Relaxed surfaces of Hf3V4N8 (P63/mmc)

Miller indices refer to the conventional cell with roughly a = 6.0 Å, c = 10.2 Å. A slab's termination, or an adsorbate's site, needn't be the most stable one. Unless it was free, the lattice is the bulk crystal's, which may come from another functional.

A (20-23) slab (30 Hf, 80 N and 40 V atoms), relaxed in r2SCAN with the first 60 atoms held:
150
Lattice="5.8889 0 0 2.9445 25.5248 0 0 0 25.2223" pbc="T T F"
Hf 1.472 3.591 11.032
Hf 4.417 3.591 11.032
Hf 2.944 16.354 11.032
N 1.485 1.503 11.582
N 4.404 1.503 11.582
N 2.944 14.275 11.599
N 5.889 14.251 11.6
V 2.944 6.174 11.845
V 5.889 6.145 11.883
N 1.459 7.62 11.934
N 4.43 7.62 11.934
V 4.458 18.893 11.902
V 7.32 18.893 11.902
N 2.944 20.401 11.939
N 5.889 20.396 11.916
Hf 5.889 9.208 12.053
Hf 4.417 21.971 12.053
Hf 7.361 21.971 12.053
N 1.459 10.797 12.171
N 4.43 10.797 12.171
V 5.889 12.272 12.223
N 2.944 23.546 12.189
N 5.889 23.54 12.166
V 4.376 25.048 12.204
V 7.402 25.048 12.204
V 2.944 12.243 12.261
N 2.944 4.142 12.506
N 5.889 4.165 12.505
N 4.404 16.914 12.523
N 7.374 16.914 12.523
Hf 2.944 2.063 13.073
Hf 4.417 14.825 13.073
Hf 7.361 14.825 13.073
N 4.43 12.736 13.623
N 7.348 12.736 13.623
N 2.944 25.485 13.641
N 5.889 25.509 13.64
V 1.431 4.602 13.943
V 4.458 4.602 13.943
V 2.944 17.379 13.924
V 5.889 17.407 13.886
N 2.944 6.11 13.98
N 5.889 6.105 13.957
N 4.404 18.854 13.976
N 7.374 18.854 13.976
Hf 1.472 7.68 14.094
Hf 4.417 7.68 14.094
Hf 2.944 20.442 14.094
N 5.889 9.25 14.207
N 2.944 9.255 14.23
V 1.513 10.757 14.245
V 4.376 10.757 14.245
N 4.404 22.031 14.212
N 7.374 22.031 14.212
V 2.944 23.506 14.264
V 5.889 23.477 14.302
N 2.944 15.399 14.546
N 5.889 15.376 14.547
N 1.485 2.623 14.564
N 4.404 2.623 14.564
N 5.882 3.7 7.468
N 2.945 17.054 7.601
N 2.944 23.343 7.685
N 1.512 10.321 7.831
N 4.378 10.32 7.829
Hf 2.943 12.51 7.849
N 5.889 23.35 7.84
N 2.943 1.027 7.92
N 4.373 13.918 8.019
N 7.403 13.918 8.019
Hf 4.399 24.965 7.995
Hf 7.377 24.967 7.995
N 5.889 0.982 8.082
V 2.945 9.126 8.103
V 5.889 9.25 8.075
V 4.33 21.956 8.126
V 7.448 21.956 8.126
V 1.278 2.48 8.278
V 4.613 2.482 8.277
V 2.945 15.403 8.303
N 5.89 7.321 8.415
V 5.889 15.146 8.437
N 4.403 20.053 8.395
N 7.374 20.053 8.396
N 2.947 7.396 8.483
Hf 4.428 17.996 8.818
Hf 7.35 17.996 8.818
Hf 5.887 5.372 8.863
N 2.945 2.982 9.501
N 4.419 15.808 9.601
N 7.359 15.808 9.601
N 5.889 2.922 9.723
V 5.889 20.412 9.83
V 1.509 7.668 9.914
V 4.38 7.673 9.912
V 2.944 20.437 9.854
N 2.944 9.212 10.023
N 5.89 9.191 9.987
Hf 1.473 10.795 10.018
Hf 4.418 10.793 10.014
N 2.945 12.36 9.955
N 4.409 21.928 9.963
N 7.369 21.928 9.963
Hf 5.889 23.506 10.036
N 5.889 12.331 10.12
N 4.431 25.079 10.07
N 7.346 25.079 10.07
V 2.944 1.02 10.16
V 5.889 0.964 10.241
V 4.451 13.813 10.182
V 7.326 13.813 10.182
N 1.428 5.683 10.401
N 4.46 5.684 10.401
N 2.945 18.415 10.363
N 5.889 18.479 10.402
Hf 1.46 0.569 15.236
Hf 4.428 0.562 15.234
Hf 2.971 13.295 15.345
Hf 5.85 13.273 15.341
V 2.951 3.062 15.831
V 5.875 3.313 15.797
N 2.933 11.197 15.813
N 5.9 11.18 15.801
V 4.413 15.869 15.818
V 7.366 15.86 15.835
N 4.418 23.949 15.755
N 7.36 23.947 15.756
N 1.496 4.523 16.092
N 4.406 4.533 16.088
N 2.942 17.311 16.143
N 5.888 17.285 16.124
Hf 4.459 18.893 16.082
Hf 7.322 18.885 16.076
Hf 2.904 6 16.192
N 1.569 7.702 16.153
V 2.892 9.185 16.242
N 2.944 20.322 16.176
V 4.38 21.892 16.186
V 7.398 21.89 16.185
V 6.014 9.108 16.257
N 4.372 8.02 16.353
N 2.945 1.435 16.518
N 4.417 14.154 16.526
N 5.89 20.514 16.462
N 5.887 0.874 16.63
N 7.356 13.787 16.63
Hf 2.945 24.271 17.119
Hf 1.45 11.521 17.186
N 2.948 22.309 17.487
N 1.479 9.6 17.594

A (20-23) slab (30 Hf, 80 N and 40 V atoms), relaxed in r2SCAN with the first 60 atoms held:
150
Lattice="5.8889 0 0 2.9445 25.5248 0 0 0 25.7556" pbc="T T F"
N 1.459 11.794 11.032
N 4.43 11.794 11.032
N 2.944 24.547 11.015
N 5.889 24.57 11.014
Hf 1.472 9.705 11.582
Hf 4.417 9.705 11.582
Hf 2.944 22.468 11.582
N 1.485 7.616 12.132
N 4.404 7.616 12.132
N 2.944 20.389 12.149
N 5.889 20.365 12.15
V 2.944 12.288 12.395
V 5.889 12.259 12.433
N 2.944 0.985 12.466
N 5.889 0.99 12.489
N 4.43 13.734 12.485
N 7.348 13.734 12.485
V 4.458 25.007 12.452
V 7.32 25.007 12.452
Hf 1.472 2.56 12.603
Hf 4.417 2.56 12.603
Hf 5.889 15.322 12.603
N 2.944 4.13 12.716
N 5.889 4.135 12.739
N 4.43 16.911 12.721
N 7.348 16.911 12.721
V 1.431 5.637 12.754
V 4.458 5.637 12.754
V 2.944 18.357 12.811
V 5.889 18.386 12.773
N 2.944 10.256 13.056
N 5.889 10.279 13.055
N 4.404 23.028 13.073
N 7.374 23.028 13.073
Hf 2.944 8.177 13.623
Hf 4.417 20.939 13.623
Hf 7.361 20.939 13.623
N 2.944 6.098 14.19
N 5.889 6.074 14.192
N 4.43 18.85 14.173
N 7.348 18.85 14.173
V 5.889 23.521 14.436
V 1.431 10.716 14.493
V 4.458 10.716 14.493
N 2.944 12.224 14.53
N 5.889 12.219 14.508
V 2.944 23.493 14.474
N 4.404 24.968 14.526
N 7.374 24.968 14.526
Hf 5.889 1.031 14.644
Hf 4.417 13.794 14.644
Hf 7.361 13.794 14.644
N 1.459 2.62 14.762
N 4.43 2.62 14.762
V 5.889 4.095 14.814
N 2.944 15.369 14.78
N 5.889 15.363 14.757
V 4.376 16.871 14.795
V 7.402 16.871 14.795
V 2.944 4.066 14.852
Hf 2.944 0.288 7.578
N 5.889 23.83 7.975
N 5.889 3.972 8.219
N 2.944 23.08 8.165
N 2.944 4.02 8.417
N 4.373 16.433 8.383
N 7.405 16.433 8.383
Hf 2.944 18.558 8.398
Hf 1.441 5.574 8.55
Hf 4.447 5.574 8.55
N 2.944 7.151 8.478
N 4.388 19.975 8.544
N 7.39 19.975 8.544
V 1.451 2.65 8.589
V 4.438 2.65 8.589
N 5.889 7.162 8.569
V 5.889 15.366 8.627
V 2.944 15.227 8.66
N 1.457 0.582 8.91
N 4.432 0.582 8.91
V 1.465 8.498 8.895
V 4.424 8.498 8.895
V 5.889 21.171 8.91
V 2.944 21.456 8.857
N 5.889 13.45 8.953
N 2.944 13.492 9.057
Hf 4.427 23.971 9.433
Hf 7.351 23.971 9.433
Hf 5.889 11.544 9.536
N 2.944 9.114 10.083
N 5.889 9.207 10.085
N 4.426 21.888 10.146
N 7.352 21.888 10.146
V 2.944 0.993 10.416
V 5.889 1.021 10.364
N 1.475 2.487 10.477
N 4.414 2.487 10.477
V 4.368 13.786 10.477
V 7.41 13.786 10.477
N 5.889 15.305 10.537
N 2.944 18.467 10.507
Hf 2.944 4.098 10.593
N 1.476 5.67 10.624
N 4.413 5.67 10.624
N 2.944 15.321 10.577
Hf 4.416 16.907 10.585
Hf 7.361 16.907 10.585
V 2.944 7.118 10.733
N 5.889 18.439 10.668
V 4.463 19.913 10.726
V 7.315 19.913 10.726
V 5.889 7.124 10.769
N 1.47 8.715 15.011
N 4.419 8.715 15.011
N 2.944 21.534 15.044
N 5.889 21.53 15.076
Hf 5.889 19.479 15.729
Hf 1.451 6.573 15.883
Hf 4.438 6.573 15.883
N 2.944 17.35 16.236
N 1.499 4.469 16.272
N 4.39 4.469 16.272
V 2.944 9.205 16.343
V 5.889 9.241 16.255
N 5.889 17.392 16.254
V 4.325 21.846 16.406
V 7.453 21.846 16.406
V 1.567 2.564 16.578
V 4.322 2.564 16.578
N 1.525 10.524 16.587
N 4.364 10.524 16.587
Hf 4.449 24.985 16.632
Hf 7.329 24.985 16.632
N 2.944 23.435 16.746
N 5.889 23.431 16.692
N 5.889 1.111 16.813
Hf 2.944 12.199 16.759
N 4.305 13.822 16.753
N 7.473 13.822 16.753
V 2.944 15.316 16.865
V 5.889 15.345 16.935
N 2.944 1.13 16.965
N 2.944 7.505 16.992
N 5.889 7.585 16.981
N 4.458 20.253 17.128
N 7.32 20.253 17.128
Hf 4.358 17.836 17.684
Hf 7.42 17.836 17.684
N 4.454 15.911 18.1
N 7.324 15.911 18.1

A (10-11) slab (18 Hf, 48 N and 24 V atoms), relaxed in r2SCAN with the first 34 atoms held:
90
Lattice="5.8889 0 0 2.9445 11.4178 0 0 0 28.1608" pbc="T T F"
N 2.944 8.829 11.529
N 5.889 8.806 11.535
V 1.513 4.208 12.063
V 4.376 4.208 12.063
N 2.944 2.727 12.317
N 5.889 2.718 12.295
Hf 1.472 1.153 12.464
Hf 4.417 1.153 12.464
Hf 5.889 6.862 12.464
N 2.944 10.997 12.612
N 5.889 11.006 12.633
V 4.376 9.516 12.866
V 7.402 9.516 12.866
N 2.944 4.895 13.399
N 5.889 4.918 13.394
N 4.43 7.68 13.831
N 7.348 7.68 13.831
V 5.889 3.037 14.408
V 2.944 3.058 14.366
N 1.485 1.598 14.578
N 4.404 1.598 14.578
Hf 2.944 0.014 14.746
Hf 4.417 5.723 14.746
Hf 7.361 5.723 14.746
N 4.43 9.848 14.914
N 7.348 9.848 14.914
V 2.944 8.409 15.084
V 5.889 8.387 15.126
N 1.485 3.766 15.66
N 4.404 3.766 15.66
N 2.944 6.528 16.098
N 5.889 6.551 16.092
V 1.431 1.93 16.626
V 4.458 1.93 16.626
N 5.889 4.903 7.48
N 2.944 4.985 7.696
V 4.46 6.331 7.766
V 7.318 6.331 7.766
Hf 2.944 9.362 7.848
N 2.944 1.745 7.874
Hf 1.505 3.4 7.918
Hf 4.384 3.4 7.918
N 5.889 1.833 8.097
V 1.489 0.499 8.486
V 4.4 0.499 8.486
N 2.944 7.33 8.726
N 5.889 7.141 8.829
N 4.407 9.971 9.154
N 7.371 9.971 9.154
V 2.944 5.343 9.84
V 5.889 5.295 9.816
N 1.464 3.858 9.948
N 4.425 3.858 9.948
Hf 4.403 8.027 10.147
Hf 7.375 8.027 10.147
Hf 5.889 2.309 10.204
N 1.467 0.71 10.37
N 4.422 0.71 10.37
V 5.889 10.66 10.524
V 2.944 10.65 10.562
N 4.439 6.04 11.084
N 7.339 6.04 11.084
N 2.944 0.448 16.875
N 5.889 0.474 16.908
Hf 2.944 4.503 17.045
Hf 4.414 10.3 17.103
Hf 7.364 10.3 17.103
N 5.889 8.717 17.164
N 2.944 8.731 17.319
V 4.455 7.256 17.373
V 7.322 7.256 17.373
N 5.889 2.623 18.015
N 2.944 2.657 18.022
N 1.482 5.384 18.274
N 4.407 5.384 18.274
V 5.889 0.833 18.989
V 2.944 0.852 19.056
N 4.313 10.656 19.132
N 7.465 10.656 19.132
V 5.889 6.191 19.424
Hf 1.444 3.52 19.538
Hf 4.445 3.52 19.538
V 2.944 6.114 19.496
N 4.369 7.429 19.523
N 7.408 7.429 19.523
Hf 2.944 9.133 19.473
N 1.507 1.494 20.021
N 4.381 1.494 20.021
N 5.889 4.707 20.449
N 2.944 4.616 20.489

A (10-12) slab (18 Hf, 48 N and 24 V atoms), relaxed in r2SCAN with the first 32 atoms held:
90
Lattice="5.8889 0 0 0 14.4359 0 0 0 25.8269" pbc="T T F"
Hf 2.944 3.614 11.109
Hf 0 10.832 11.109
N 0 8.694 11.376
N 2.944 8.671 11.374
N 1.485 5.17 11.451
N 4.404 5.17 11.451
V 0 6.589 11.744
V 2.944 6.623 11.71
V 1.513 13.224 12.329
V 4.376 13.224 12.329
N 0 0.275 12.579
N 2.944 0.273 12.556
N 1.459 11.176 12.664
N 4.43 11.176 12.664
Hf 1.472 1.813 12.913
Hf 4.417 1.813 12.913
Hf 1.472 9.031 12.913
Hf 4.417 9.031 12.913
N 2.944 3.351 13.248
N 1.485 6.885 13.163
N 4.404 6.885 13.163
N 0 3.353 13.271
V 1.431 4.838 13.498
V 4.458 4.838 13.498
V 0 11.439 14.116
V 2.944 11.472 14.083
N 1.459 12.891 14.376
N 4.43 12.891 14.376
N 0 9.391 14.453
N 2.944 9.367 14.451
Hf 0 0.011 14.718
Hf 2.944 7.229 14.718
Hf 2.944 0.277 7.598
N 2.944 12.693 7.703
N 0 11.846 7.835
N 1.491 8.945 7.888
N 4.398 8.945 7.888
V 2.944 9.931 8.241
V 0 10.092 8.252
N 0 3.866 8.787
V 1.446 2.493 8.937
V 4.443 2.493 8.937
N 1.458 0.389 8.955
N 4.431 0.389 8.955
N 2.944 3.884 8.979
Hf 1.477 12.603 9.165
Hf 4.412 12.603 9.165
Hf 1.436 5.431 9.369
Hf 4.453 5.431 9.369
N 2.944 6.946 9.589
N 0 6.965 9.607
N 1.481 10.487 9.657
N 4.408 10.487 9.657
V 1.504 8.414 9.91
V 4.385 8.414 9.91
V 0 0.612 10.449
V 2.944 0.581 10.504
N 1.473 2.052 10.777
N 4.416 2.052 10.777
N 0 12.967 10.79
N 2.944 13.01 10.795
N 1.478 1.559 14.979
N 4.411 1.559 14.979
N 2.944 5.091 15.046
N 0 5.029 15.054
V 0 3.038 15.326
V 2.944 3.02 15.297
V 1.421 9.662 15.896
V 4.468 9.662 15.896
N 1.465 7.578 16.164
N 4.424 7.578 16.164
N 0 11.155 16.233
N 2.944 11.091 16.272
Hf 1.496 12.742 16.54
Hf 4.393 12.742 16.54
Hf 1.447 5.294 16.718
Hf 4.442 5.294 16.718
V 1.559 1.283 16.796
V 4.329 1.283 16.796
N 1.499 3.189 16.783
N 4.39 3.189 16.783
N 0 14.293 16.897
N 2.944 14.326 16.943
V 2.944 7.752 17.493
V 0 7.875 17.456
N 0 6.145 17.954
N 2.944 6.065 17.989
N 1.488 9.147 18.001
N 4.401 9.147 18.001
Hf 2.944 10.432 18.29

A (10-10) slab (12 Hf, 32 N and 16 V atoms), relaxed in r2SCAN with the first 30 atoms held:
60
Lattice="5.8889 0 0 0 10.2155 0 0 0 26.0736" pbc="T T F"
V 0 2.554 10.9
V 2.944 2.554 10.853
N 0 6.432 10.9
N 2.944 6.45 10.915
N 0 8.891 10.9
N 2.944 8.873 10.915
Hf 1.472 0 11.75
Hf 4.417 0 11.75
Hf 1.472 5.108 11.75
Hf 4.417 5.108 11.75
N 0 1.342 12.585
N 2.944 1.324 12.6
N 0 3.765 12.585
N 2.944 3.783 12.6
V 0 7.662 12.647
V 2.944 7.662 12.6
N 1.485 6.45 13.442
N 4.404 6.45 13.442
N 1.485 8.873 13.442
N 4.404 8.873 13.442
V 1.431 2.554 13.474
V 4.458 2.554 13.474
Hf 2.944 0 14.3
Hf 2.944 5.108 14.3
V 1.431 7.662 15.126
V 4.458 7.662 15.126
N 1.485 1.342 15.157
N 4.404 1.342 15.157
N 1.485 3.765 15.157
N 4.404 3.765 15.157
V 0 7.662 7.82
V 2.944 7.662 7.943
N 1.43 6.44 8.341
N 4.459 6.44 8.341
N 1.43 8.883 8.341
N 4.459 8.883 8.341
Hf 0 0.023 9.136
Hf 0 5.084 9.136
N 1.394 1.325 10.119
N 4.495 1.325 10.119
N 1.394 3.783 10.119
N 4.495 3.783 10.119
V 1.518 7.662 10.079
V 4.371 7.662 10.079
V 0 2.554 15.934
V 2.944 2.554 15.983
N 0 6.424 16.039
N 2.944 6.398 16.015
N 0 8.899 16.039
N 2.944 8.925 16.015
Hf 1.43 0.016 16.776
Hf 4.459 0.016 16.776
Hf 1.43 5.092 16.776
Hf 4.459 5.092 16.776
N 0 1.292 17.728
N 2.944 1.27 17.745
N 0 3.816 17.728
N 2.944 3.838 17.745
V 1.491 2.554 18.269
V 4.398 2.554 18.269

A (11-23) slab (30 Hf, 80 N and 40 V atoms), relaxed in r2SCAN with the first 56 atoms held:
150
Lattice="10.1999 0 0 5.1 13.505 0 0 0 26.7571" pbc="T T F"
N 0.858 0.056 11.483
N 5.957 0.073 11.463
N 6.815 6.817 11.473
N 11.9 6.803 11.462
Hf 2.55 4.838 11.709
Hf 7.65 4.838 11.709
Hf 5.1 11.591 11.709
N 8.485 2.86 11.945
N 4.242 9.621 11.935
N 3.4 2.874 11.956
N 9.342 9.604 11.955
V 9.374 1.007 12.235
V 4.274 0.954 12.297
V 3.447 7.733 12.266
V 8.5 7.733 12.266
N 4.242 5.845 12.597
N 9.342 5.862 12.577
N 8.485 12.606 12.587
N 13.6 12.593 12.575
Hf 5.1 3.875 12.823
Hf 7.65 10.628 12.823
Hf 12.75 10.628 12.823
N 5.957 1.906 13.048
N 0.858 1.889 13.068
N 6.815 8.65 13.058
N 11.9 8.663 13.07
V 5.926 6.797 13.348
V 1.7 0.018 13.379
V 6.753 0.018 13.379
V 11.026 6.743 13.41
N 6.8 4.877 13.689
N 11.915 4.891 13.701
N 11.057 11.635 13.71
N 5.957 11.652 13.691
Hf 2.55 2.912 13.936
Hf 7.65 2.912 13.936
Hf 10.2 9.665 13.936
N 3.385 0.934 14.172
N 8.5 0.948 14.184
N 4.242 7.678 14.182
N 9.342 7.695 14.162
V 3.4 5.807 14.493
V 8.547 5.807 14.493
V 14.474 12.533 14.524
V 9.374 12.587 14.462
N 4.242 3.936 14.804
N 9.342 3.919 14.824
N 8.5 10.667 14.803
N 13.585 10.68 14.814
Hf 10.2 1.95 15.05
Hf 7.65 8.702 15.05
Hf 12.75 8.702 15.05
N 6.8 6.737 15.297
N 11.915 6.724 15.286
N 5.957 13.485 15.276
N 11.057 13.468 15.295
N 3.629 6.465 7.601
N 9.123 13.288 7.571
V 8.541 11.648 8.039
N 3.374 3.081 8.082
N 4.357 9.768 8.052
N 9.459 9.997 8.128
V 4.295 4.9 8.176
V 13.713 11.483 8.16
Hf 2.494 1.25 8.272
Hf 5.039 7.852 8.334
Hf 7.921 1.122 8.439
N 6.053 5.547 8.459
N 12.11 12.613 8.542
N 6.849 12.16 8.552
N 11.153 5.471 8.688
N 6.117 1.993 9.073
N 10.974 2.122 9.094
V 1.736 3.916 9.089
V 10.96 10.499 9.072
V 5.939 10.568 9.088
V 6.812 3.866 9.153
N 6.803 8.724 9.184
Hf 5.178 0.063 9.271
Hf 12.616 6.872 9.257
N 11.857 8.797 9.281
Hf 7.55 6.795 9.515
N 8.45 4.744 9.75
N 3.436 4.841 9.811
N 9.378 11.638 9.794
N 14.459 11.567 9.787
V 4.295 2.904 10.017
V 8.552 9.631 10.04
V 13.548 9.654 10.017
N 3.375 1.047 10.187
V 9.384 2.881 10.162
N 4.201 7.816 10.217
N 8.538 1.02 10.336
N 9.312 7.749 10.301
Hf 10.166 5.776 10.554
Hf 7.664 12.623 10.591
Hf 12.697 12.583 10.63
N 5.969 3.765 10.86
N 11.072 3.815 10.885
N 6.816 10.573 10.884
N 11.901 10.592 10.885
V 6.814 1.917 11.149
V 11.015 8.718 11.143
V 1.645 1.939 11.174
V 5.922 8.663 11.189
V 5.924 4.824 15.618
V 11.026 4.854 15.578
V 6.726 11.602 15.568
V 11.889 11.62 15.603
N 6.837 2.95 15.872
N 1.698 2.954 15.903
N 5.952 9.708 15.859
N 11.048 9.765 15.887
Hf 5.069 7.76 16.208
Hf 2.509 1.038 16.336
Hf 7.735 1.024 16.274
N 9.327 5.719 16.532
N 4.225 5.788 16.469
N 13.587 12.502 16.49
V 3.456 3.897 16.597
V 4.225 10.647 16.594
N 8.388 12.523 16.562
V 9.354 10.65 16.741
V 8.524 3.88 16.757
N 9.367 2.042 16.949
N 8.529 8.702 16.948
N 3.334 8.796 17.012
N 4.285 2.129 17.133
Hf 5.11 0.076 17.175
Hf 12.646 6.744 17.238
V 5.973 2.932 17.521
Hf 7.521 6.632 17.517
N 6.741 4.687 17.554
N 11.975 4.776 17.626
V 11.869 9.658 17.597
N 5.81 11.383 17.585
N 11.043 11.56 17.613
V 6.843 9.601 17.668
V 10.921 2.783 17.756
N 6.062 8.043 18.074
N 6.781 0.784 18.163
N 1.622 1.003 18.214
N 11.148 8.024 18.298
Hf 12.725 12.402 18.322
Hf 10.179 5.649 18.413
Hf 7.287 12.373 18.383
N 9.51 3.777 18.558
V 9.366 8.657 18.591
N 8.396 10.517 18.67
N 8.752 7.063 19.148
